Relaxed crystal structures

Ni3In2Se (P-6m2), relaxed in r2SCAN+rVV10:
{"group": "P-6m2", "cell": {"a": 5.226, "c": 4.117}, "sites": [["In", "1a", 0, 0, 0], ["Ni", "3j", 0.5038, 0.4962, 0], ["In", "1d", "1/3", "2/3", 0.5], ["Se", "1f", "2/3", "1/3", 0.5]]}

Ni9In7Se4 (R-3m), relaxed in r2SCAN+rVV10:
{"group": "R-3m", "cell": {"a": 5.305, "c": 40.958}, "sites": [["In", "3a", 0, 0, 0], ["In", "6c", 0, 0, 0.4504], ["In", "6c", 0, 0, 0.2754], ["In", "6c", 0, 0, 0.1666], ["Se", "6c", 0, 0, 0.3741], ["Se", "6c", 0, 0, 0.0733], ["Ni", "9e", 0.5, 0, 0], ["Ni", "18h", 0.8289, 0.1711, 0.1141]]}

Pd9In7Se4 (R-3m), relaxed in r2SCAN+rVV10:
{"group": "R-3m", "cell": {"a": 5.665, "c": 41.787}, "sites": [["In", "3a", 0, 0, 0], ["In", "6c", 0, 0, 0.4488], ["In", "6c", 0, 0, 0.2753], ["In", "6c", 0, 0, 0.1672], ["Se", "6c", 0, 0, 0.3769], ["Se", "6c", 0, 0, 0.068], ["Pd", "9e", 0.5, 0, 0], ["Pd", "18h", 0.832, 0.168, 0.114]]}

CaIn2Se2 (R-3m), relaxed in r2SCAN+rVV10:
{"group": "R-3m", "cell": {"a": 4.249, "c": 26.16}, "sites": [["Ca", "3a", 0, 0, 0], ["In", "6c", 0, 0, 0.2055], ["Se", "6c", 0, 0, 0.3978]]}

NaIn2Se2 (R-3m), relaxed in r2SCAN+rVV10:
{"group": "R-3m", "cell": {"a": 4.005, "c": 26.964}, "sites": [["Na", "3a", 0, 0, 0], ["In", "6c", 0, 0, 0.2072], ["Se", "6c", 0, 0, 0.4033]]}

In4AsSe (P-3m1), relaxed in r2SCAN:
{"group": "P-3m1", "cell": {"a": 4.144, "c": 10.629}, "sites": [["Se", "1a", 0, 0, 0], ["As", "1b", 0, 0, 0.5], ["In", "2d", "1/3", "2/3", 0.1619], ["In", "2d", "1/3", "2/3", 0.643]]}

In3AsSe (R3m), relaxed in r2SCAN:
{"group": "R3m", "cell": {"a": 4.086, "c": 26.109}, "sites": [["In", "3a", 0, 0, 0], ["In", "3a", 0, 0, 0.1984], ["In", "3a", 0, 0, 0.7848], ["As", "3a", 0, 0, 0.3922], ["Se", "3a", 0, 0, 0.5952]]}

In4AsSe (P-3m1), relaxed in r2SCAN+rVV10:
{"group": "P-3m1", "cell": {"a": 4.095, "c": 10.594}, "sites": [["Se", "1a", 0, 0, 0], ["As", "1b", 0, 0, 0.5], ["In", "2d", "1/3", "2/3", 0.1633], ["In", "2d", "1/3", "2/3", 0.6444]]}
